Relaxed surfaces of Mg3B4Si (P-6m2)

Miller indices refer to the conventional cell with roughly a = 3.1 Å, c = 11.2 Å. A slab's termination, or an adsorbate's site, needn't be the most stable one. Unless it was free, the lattice is the bulk crystal's, which may come from another functional.

A (0001) slab (4 B, 3 Mg and 1 Si atoms), relaxed in r2SCAN with the first 3 atoms held:
8
Lattice="3.0879 0 0 -1.5439 2.6742 0 0 0 23.3447" pbc="T T F"
Mg 0 0 10.582
B 1.544 0.891 12.333
B 0 1.783 12.324
Mg 0 0 7.165
B 1.544 0.891 8.849
B 0 1.783 8.835
Mg 0 0 14.006
Si 0 1.783 16.28

A (0001) slab (8 B, 6 Mg and 2 Si atoms), relaxed in r2SCAN with the first 8 atoms held:
16
Lattice="3.0879 0 0 0 5.3484 0 0 0 25.5263" pbc="T T F"
Mg 0 0 10.582
Mg 1.544 2.674 10.582
B 1.544 0.891 12.333
B 0 1.783 12.324
B 0 3.566 12.333
B 1.544 4.457 12.324
Mg 0 0 14.003
Mg 1.544 2.674 14.003
Mg 0 0.016 7.33
B 1.544 0.966 8.842
B 0 3.563 8.849
B 1.544 4.398 8.837
B 0 1.794 8.863
Si 0 1.713 16.204
Si 1.544 5.254 16.313
Mg 1.544 3.171 17.904

A (10-12) slab (20 B, 15 Mg and 5 Si atoms), relaxed in r2SCAN with the first 13 atoms held:
40
Lattice="3.0879 0 0 0 12.4171 0 0 0 25.8529" pbc="T T F"
Si 0 3.521 11.318
B 0 7.765 11.368
Mg 1.544 5.874 11.453
Mg 0 0.784 11.987
B 1.544 11.302 12.068
Mg 1.544 8.962 12.926
B 0 10.926 12.876
B 0 7.005 12.98
Si 1.544 2.369 13.731
B 1.544 6.613 13.781
Mg 0 4.722 13.866
Mg 1.544 12.05 14.4
B 0 10.15 14.482
Mg 0 2.73 6.711
B 1.544 1.092 7.352
B 0 0.697 7.961
Mg 1.544 11.205 8.143
B 0 9.165 8.396
B 1.544 8.847 8.811
Si 1.544 4.516 8.98
Mg 0 6.879 8.994
Mg 1.544 1.895 9.565
B 0 12.39 9.667
B 1.544 12.055 10.447
B 1.544 8.106 10.614
Mg 0 10.128 10.597
Mg 0 7.792 15.269
B 1.544 9.835 15.253
B 1.544 5.86 15.415
Si 0 1.499 15.686
B 0 5.521 16.189
Mg 1.544 3.633 16.383
Mg 0 11.026 16.922
B 1.544 9.056 17.062
B 0 8.733 17.476
Si 1.544 0.865 17.573
Mg 1.544 6.732 17.733
B 0 4.834 17.933
B 1.544 4.484 18.564
Mg 0 2.929 19.368

A (10-13) slab (20 B, 15 Mg and 5 Si atoms), relaxed in r2SCAN with the first 11 atoms held:
40
Lattice="3.0879 0 0 1.5439 13.7819 0 0 0 23.8831" pbc="T T F"
B 1.544 8.207 10.2
B 3.088 11.567 11.509
Si 3.088 2.48 11.582
B 1.544 7.176 11.654
Mg 1.544 13.451 11.761
Mg 3.088 9.112 11.944
Mg 1.544 4.773 12.127
B 1.544 11.055 12.238
B 3.088 6.65 12.374
B 1.544 10.01 13.683
Si 1.544 0.924 13.756
Mg 3.089 2.525 6.755
B 1.545 0.825 7.25
Si 3.088 5.187 7.449
B 1.544 10.028 7.523
Mg 3.088 12.195 7.647
Mg 1.544 7.631 7.73
B 3.089 0.306 7.766
B 3.088 9.669 7.855
Si 1.543 4.163 9.107
B 1.544 13.082 9.332
B 3.088 8.648 9.503
Mg 1.544 1.343 9.556
Mg 1.544 10.68 9.85
Mg 3.088 6.282 10.005
B 3.088 12.628 10.045
B 3.088 5.626 13.872
Mg 3.088 11.918 13.892
Mg 1.544 7.584 14.072
Mg 3.088 3.207 14.223
B 3.088 9.599 14.408
B 1.544 5.188 14.545
Si 1.544 13.54 15.506
B 3.088 8.592 16.063
Mg 1.544 10.495 16.086
B 1.544 4.173 16.172
Mg 3.088 6.161 16.353
B 1.544 8.111 16.437
Mg 1.544 1.788 16.528
B 3.087 3.731 16.543

A (10-11) slab (16 B, 12 Mg and 4 Si atoms), relaxed in r2SCAN with the first 11 atoms held:
32
Lattice="3.0879 0 0 1.5439 11.5209 0 0 0 25.6207" pbc="T T F"
Mg 1.544 10.279 11.091
B 3.088 8.377 11.553
Mg 3.088 2.087 11.885
B 1.544 0.247 12.362
B 1.544 8.162 12.418
Mg 3.088 6.331 12.898
B 3.088 0.048 13.231
Si 1.544 4.002 13.258
Mg 3.088 9.659 13.692
B 1.544 7.757 14.154
Mg 1.544 1.466 14.486
B 1.544 1.335 7.524
B 3.088 1.247 7.926
Mg 3.088 10.727 8.49
B 1.544 8.951 9.15
Mg 1.544 2.811 9.312
B 3.088 8.691 9.706
B 3.088 0.845 9.781
Mg 1.544 6.877 10.262
B 1.544 0.675 10.591
Si 3.088 4.605 10.748
B 3.088 7.587 14.966
B 1.544 11.153 14.993
Mg 1.544 5.654 15.437
B 3.088 10.949 15.775
Si 3.088 3.361 15.925
Mg 1.544 9.109 16.367
B 3.088 7.19 16.815
Mg 3.088 0.558 17.228
B 1.544 6.921 17.389
Si 1.544 2.869 17.774
Mg 3.088 5.216 18.181
